Relaxed crystal structures

V2NiCu (I4/mmm), relaxed in r2SCAN:
{"group": "I4/mmm", "cell": {"a": 3.568, "c": 7.586}, "sites": [["V", "4d", 0, 0.5, 0.25], ["Ni", "2a", 0, 0, 0], ["Cu", "2b", 0, 0, 0.5]]}

V2NiCu (P4/nmm), relaxed in r2SCAN:
{"group": "P4/nmm", "origin": 2, "cell": {"a": 2.94, "c": 11.174}, "sites": [["V", "2c", 0.25, 0.25, 0.0645], ["V", "2c", 0.25, 0.25, 0.7981], ["Ni", "2c", 0.25, 0.25, 0.3168], ["Cu", "2c", 0.25, 0.25, 0.5577]]}

V2Ni (P4/nmm), relaxed in r2SCAN:
{"group": "P4/nmm", "origin": 2, "cell": {"a": 2.961, "c": 8.381}, "sites": [["V", "2c", 0.25, 0.25, 0.0843], ["V", "2c", 0.25, 0.25, 0.7326], ["Ni", "2c", 0.25, 0.25, 0.4172]]}

V2NiCu (Pm), relaxed in r2SCAN:
{"group": "Pm", "cell": {"a": 4.598, "b": 4.711, "c": 44.732, "beta": 90.81}, "sites": [["Ni", "1a", 0, 0, 0], ["Ni", "2c", 0.4824, 0.2491, 0.0036], ["Ni", "1b", 0.5381, 0.5, 0.0525], ["V", "1a", 0.2754, 0, 0.0503], ["V", "1a", 0.7771, 0, 0.0492], ["Ni", "1a", 0.0369, 0, 0.1027], ["V", "2c", 0.5396, 0.2481, 0.1023], ["Ni", "1b", 0.5447, 0.5, 0.1545], ["V", "1a", 0.2966, 0, 0.1542], ["V", "1a", 0.7933, 0, 0.1543], ["Ni", "1a", 0.0519, 0, 0.2062], ["V", "2c", 0.5519, 0.2495, 0.2062], ["Ni", "1b", 0.5581, 0.5, 0.258], ["V", "1a", 0.3101, 0, 0.258], ["V", "1a", 0.8074, 0, 0.2581], ["Ni", "1a", 0.0653, 0, 0.3097], ["V", "2c", 0.5651, 0.2503, 0.3099], ["Ni", "1b", 0.5694, 0.5, 0.3616], ["V", "1a", 0.3222, 0, 0.3616], ["V", "1a", 0.8209, 0, 0.3616], ["Ni", "1a", 0.0794, 0, 0.4136], ["V", "2c", 0.5792, 0.2503, 0.4133], ["Ni", "1b", 0.5863, 0.5, 0.4652], ["V", "1a", 0.3384, 0, 0.4652], ["V", "1a", 0.8356, 0, 0.4652], ["Ni", "1a", 0.0942, 0, 0.5171], ["V", "2c", 0.5943, 0.2494, 0.517], ["Ni", "1b", 0.6012, 0.5, 0.5687], ["V", "1a", 0.3528, 0, 0.5689], ["V", "1a", 0.8502, 0, 0.5689], ["Ni", "1a", 0.1087, 0, 0.6205], ["V", "2c", 0.6086, 0.2493, 0.6204], ["Ni", "1b", 0.6141, 0.5, 0.67], ["V", "1a", 0.3654, 0, 0.6723], ["V", "1a", 0.8689, 0, 0.6724], ["Ni", "1a", 0.1267, 0, 0.7205], ["Ni", "2c", 0.6201, 0.2462, 0.7163], ["V", "1b", 0.0459, 0.5, 0.0272], ["V", "1b", 0.0356, 0.5, 0.078], ["V", "1b", 0.0422, 0.5, 0.1284], ["V", "1b", 0.0478, 0.5, 0.1805], ["V", "1b", 0.0558, 0.5, 0.2321], ["V", "1b", 0.0608, 0.5, 0.2842], ["V", "1b", 0.0672, 0.5, 0.3356], ["V", "1b", 0.0744, 0.5, 0.3876], ["V", "1b", 0.0818, 0.5, 0.4391], ["V", "1b", 0.0911, 0.5, 0.4912], ["V", "1b", 0.0972, 0.5, 0.543], ["V", "1b", 0.1053, 0.5, 0.5953], ["V", "1b", 0.1112, 0.5, 0.6476], ["V", "1b", 0.1149, 0.5, 0.7027], ["Cu", "1a", 0.4394, 0, 0.7639], ["Cu", "1b", 0.3991, 0.5, 0.7589], ["Cu", "2c", 0.9186, 0.2519, 0.7623], ["Cu", "1a", 0.7424, 0, 0.8101], ["Cu", "1b", 0.7157, 0.5, 0.8066], ["Cu", "2c", 0.2305, 0.25, 0.8082], ["Cu", "1a", 0.0546, 0, 0.8565], ["Cu", "1b", 0.0267, 0.5, 0.8526], ["Cu", "2c", 0.5417, 0.2496, 0.8547], ["Cu", "1a", 0.3732, 0, 0.9039], ["Cu", "1b", 0.3269, 0.5, 0.8978], ["Cu", "2c", 0.8542, 0.2479, 0.9012], ["Cu", "1a", 0.6726, 0, 0.9555], ["Cu", "1b", 0.6151, 0.5, 0.9414], ["Cu", "2c", 0.1664, 0.245, 0.9482], ["Ni", "1b", -0.1025, 0.5, 0.9828]]}

V2Ni (Cmmm), relaxed in r2SCAN:
{"group": "Cmmm", "cell": {"a": 4.651, "b": 17.16, "c": 4.587}, "sites": [["Ni", "2d", 0, 0, 0.5], ["Ni", "4i", 0, 0.3706, 0], ["Ni", "4e", 0.25, 0.25, 0], ["V", "4g", 0.2489, 0, 0], ["V", "4j", 0, 0.4328, 0.5], ["V", "4j", 0, 0.2896, 0.5], ["V", "8n", 0, 0.1371, 0.2578]]}

V2NiCu (P21/m), relaxed in r2SCAN:
{"group": "P2_1/m", "cell": {"a": 4.575, "b": 4.709, "c": 44.816, "beta": 92.95}, "sites": [["Ni", "2a", 0, 0, 0], ["V", "2e", 0.5076, 0.25, 0.0151], ["Ni", "2e", 0.0232, 0.25, 0.0461], ["V", "2e", 0.2793, 0.75, 0.0432], ["V", "2e", 0.7643, 0.75, 0.0432], ["V", "2e", 0.5353, 0.25, 0.0699], ["Ni", "2e", 0.5482, 0.75, 0.0956], ["V", "4f", 0.0482, -0.0015, 0.0956], ["V", "2e", 0.5612, 0.25, 0.1213], ["Ni", "2e", 0.0732, 0.25, 0.1452], ["V", "2e", 0.3319, 0.75, 0.148], ["V", "2e", 0.8173, 0.75, 0.148], ["V", "2e", 0.5888, 0.25, 0.1761], ["Ni", "4f", 0.0964, 0, 0.1913], ["V", "2e", 0.6041, 0.75, 0.2063], ["V", "2e", 0.3759, 0.25, 0.2344], ["V", "2e", 0.8606, 0.25, 0.2344], ["Ni", "2e", 0.1198, 0.75, 0.2374], ["V", "2e", 0.6319, 0.75, 0.2613], ["Ni", "2e", 0.6447, 0.25, 0.2869], ["V", "4f", 0.145, 0.0012, 0.2869], ["V", "2e", 0.6581, 0.75, 0.3137], ["V", "2e", 0.4248, 0.25, 0.338], ["V", "2e", 0.9177, 0.25, 0.3378], ["Ni", "2e", 0.1698, 0.75, 0.337], ["V", "2e", 0.6846, 0.75, 0.3684], ["Ni", "2e", 0.6994, 0.25, 0.3872], ["Cu", "4f", 0.1935, 0.0031, 0.3848], ["Cu", "2e", 0.0215, 0.25, 0.4322], ["Cu", "2e", 0.9891, 0.75, 0.4278], ["Cu", "4f", 0.5098, -0.0011, 0.4306], ["Cu", "2e", 0.3455, 0.25, 0.4783], ["Cu", "2e", 0.3252, 0.75, 0.4754], ["Cu", "4f", 0.8366, -0.0002, 0.4767]]}

V2NiCu (P2/m), relaxed in r2SCAN:
{"group": "P2/m", "cell": {"a": 4.619, "b": 4.682, "c": 42.53, "beta": 91.75}, "sites": [["Ni", "1a", 0, 0, 0], ["Ni", "1d", 0.5, 0, 0], ["V", "2n", 0.2545, 0.5, 0.0158], ["Ni", "2m", 0.2637, 0, 0.0486], ["V", "4o", 0.7628, 0.2577, 0.0454], ["V", "2n", 0.2708, 0.5, 0.0733], ["Ni", "2n", 0.7784, 0.5, 0.1006], ["V", "2m", 0.0268, 0, 0.1006], ["V", "2m", 0.5301, 0, 0.1006], ["V", "2n", 0.2861, 0.5, 0.1278], ["Ni", "2m", 0.2932, 0, 0.1526], ["V", "4o", 0.7941, 0.2576, 0.1558], ["V", "2n", 0.3026, 0.5, 0.1852], ["Ni", "2m", 0.0571, 0, 0.2012], ["Ni", "2m", 0.5569, 0, 0.2011], ["V", "2n", 0.8117, 0.5, 0.2173], ["V", "4o", 0.3196, 0.258, 0.2463], ["Ni", "2m", 0.8204, 0, 0.2499], ["V", "2n", 0.8281, 0.5, 0.2758], ["Ni", "2n", 0.3345, 0.5, 0.3015], ["V", "2m", 0.0854, 0, 0.3015], ["V", "2m", 0.5845, 0, 0.3014], ["V", "2n", 0.8449, 0.5, 0.3349], ["V", "4o", 0.3511, 0.2499, 0.3529], ["Ni", "2m", 0.8468, 0, 0.3557], ["Cu", "2m", 0.5702, 0, 0.4045], ["Cu", "2n", 0.5965, 0.5, 0.4007], ["Cu", "4o", 0.0751, 0.2511, 0.4024], ["Cu", "2m", 0.2849, 0, 0.4523], ["Cu", "2n", 0.2974, 0.5, 0.4502], ["Cu", "4o", 0.7935, 0.2504, 0.452], ["Ni", "1c", 0, 0, 0.5], ["Cu", "1f", 0, 0.5, 0.5], ["Cu", "2l", 0.5, 0.2499, 0.5]]}

V2NiCu (Pm), relaxed in r2SCAN:
{"group": "Pm", "cell": {"a": 4.559, "b": 4.698, "c": 42.883, "beta": 91.01}, "sites": [["Ni", "2c", 0, 0.25, 0], ["V", "1a", 0.5026, 0, 0.0158], ["V", "1b", 0.4974, 0.5, 0.9842], ["Ni", "1a", 0.008, 0, 0.0482], ["Ni", "1b", 0.992, 0.5, 0.9518], ["V", "1b", 0.265, 0.5, 0.0452], ["V", "1b", 0.7501, 0.5, 0.0452], ["V", "1a", 0.735, 0, 0.9548], ["V", "1a", 0.2499, 0, 0.9548], ["V", "1a", 0.5122, 0, 0.0731], ["V", "1b", 0.4878, 0.5, 0.9269], ["Ni", "1b", 0.5167, 0.5, 0.1], ["Ni", "1a", 0.4833, 0, 0.8999], ["V", "2c", 0.0166, 0.2514, 0.1], ["V", "2c", 0.9834, 0.2486, 0.9], ["V", "1a", 0.5211, 0, 0.1268], ["V", "1b", 0.4789, 0.5, 0.8732], ["Ni", "1a", 0.0252, 0, 0.1518], ["Ni", "1b", 0.9748, 0.5, 0.8482], ["V", "1b", 0.2834, 0.5, 0.1548], ["V", "1b", 0.7681, 0.5, 0.1548], ["V", "1a", 0.7165, 0, 0.8452], ["V", "1a", 0.2319, 0, 0.8452], ["V", "1a", 0.5306, 0, 0.1841], ["V", "1b", 0.4694, 0.5, 0.8159], ["Ni", "2c", 0.0333, 0.2498, 0.1999], ["Ni", "2c", 0.9667, 0.2502, 0.8001], ["V", "1b", 0.5359, 0.5, 0.2159], ["V", "1a", 0.4641, 0, 0.784], ["V", "1a", 0.2991, 0, 0.2451], ["V", "1a", 0.7825, 0, 0.245], ["V", "1b", 0.7012, 0.5, 0.7549], ["V", "1b", 0.2172, 0.5, 0.7549], ["Ni", "1b", 0.0413, 0.5, 0.2481], ["Ni", "1a", 0.9588, 0, 0.7519], ["V", "1b", 0.5455, 0.5, 0.2727], ["V", "1a", 0.4546, 0, 0.7275], ["Ni", "1a", 0.55, 0, 0.3001], ["Ni", "1b", 0.4501, 0.5, 0.7002], ["V", "2c", 0.05, 0.2485, 0.2998], ["V", "2c", 0.95, 0.2515, 0.7002], ["V", "1b", 0.5551, 0.5, 0.3283], ["V", "1a", 0.4451, 0, 0.6729], ["V", "1a", 0.3067, 0, 0.3534], ["V", "1a", 0.8116, 0, 0.3533], ["V", "1b", 0.6935, 0.5, 0.6465], ["V", "1b", 0.1896, 0.5, 0.6467], ["Ni", "1b", 0.0594, 0.5, 0.3521], ["Ni", "1a", 0.9409, 0, 0.6477], ["Ni", "1b", 0.5655, 0.5, 0.3832], ["Cu", "1a", 0.4348, 0, 0.6138], ["Cu", "1a", 0.5681, 0, 0.4067], ["Cu", "1b", 0.4333, 0.5, 0.5927], ["Cu", "2c", 0.0686, 0.2504, 0.4026], ["Cu", "2c", 0.9326, 0.2502, 0.597], ["Cu", "1a", 0.28, 0, 0.4536], ["Cu", "1b", 0.723, 0.5, 0.5458], ["Cu", "1b", 0.3163, 0.5, 0.4469], ["Cu", "1a", 0.6884, 0, 0.5522], ["Cu", "2c", 0.7967, 0.2514, 0.4517], ["Cu", "2c", 0.2061, 0.2485, 0.5478], ["Cu", "1a", -0.0136, 0, 0.502], ["Cu", "1b", 0.017, 0.5, 0.4973], ["Cu", "2c", 0.5016, 0.25, 0.4997]]}

V2NiCu (P42/mmc), relaxed in r2SCAN:
{"group": "P4_2/mmc", "cell": {"a": 4.512, "c": 4.714}, "sites": [["Ni", "2c", 0, 0.5, 0], ["Cu", "2e", 0, 0, 0.25], ["V", "4k", 0.2587, 0.5, 0.5]]}

V2NiCu (Ama2), relaxed in r2SCAN:
{"group": "Ama2", "cell": {"a": 4.44, "b": 6.663, "c": 6.609}, "sites": [["V", "4a", 0, 0, 0], ["V", "4b", 0.25, 0.1258, 0.3904], ["Ni", "4b", 0.25, 0.2528, 0.7636], ["Cu", "4b", 0.25, 0.3719, 0.1333]]}

V6Ni5Cu4 (P42/mnm), relaxed in r2SCAN:
{"group": "P4_2/mnm", "cell": {"a": 8.751, "c": 4.67}, "sites": [["Ni", "2a", 0, 0, 0], ["V", "4f", 0.3951, 0.3951, 0], ["V", "8i", 0.4654, 0.1225, 0], ["Ni", "8i", 0.7365, 0.0656, 0], ["Cu", "8j", 0.1806, 0.1806, 0.2502]]}

V2Ni (I4/mmm), relaxed in r2SCAN:
{"group": "I4/mmm", "cell": {"a": 2.981, "c": 8.505}, "sites": [["Ni", "2a", 0, 0, 0], ["V", "4e", 0, 0, 0.3362]]}

V2NiCu (Cmme), relaxed in r2SCAN:
{"group": "Cmme", "cell": {"a": 3.348, "b": 3.728, "c": 61.371}, "sites": [["V", "4g", 0, 0.25, 0.017], ["V", "4g", 0, 0.25, 0.0779], ["V", "4g", 0, 0.25, 0.2678], ["V", "4g", 0, 0.25, 0.3287], ["V", "4g", 0, 0.25, 0.6375], ["V", "4g", 0, 0.25, 0.7662], ["V", "4g", 0, 0.25, 0.8271], ["V", "4g", 0, 0.25, 0.888], ["Ni", "4g", 0, 0.25, 0.1428], ["Ni", "4g", 0, 0.25, 0.2029], ["Ni", "4g", 0, 0.25, 0.7017], ["Ni", "4g", 0, 0.25, 0.9525], ["Cu", "4g", 0, 0.25, 0.3953], ["Cu", "4g", 0, 0.25, 0.4552], ["Cu", "4g", 0, 0.25, 0.515], ["Cu", "4g", 0, 0.25, 0.5746]]}
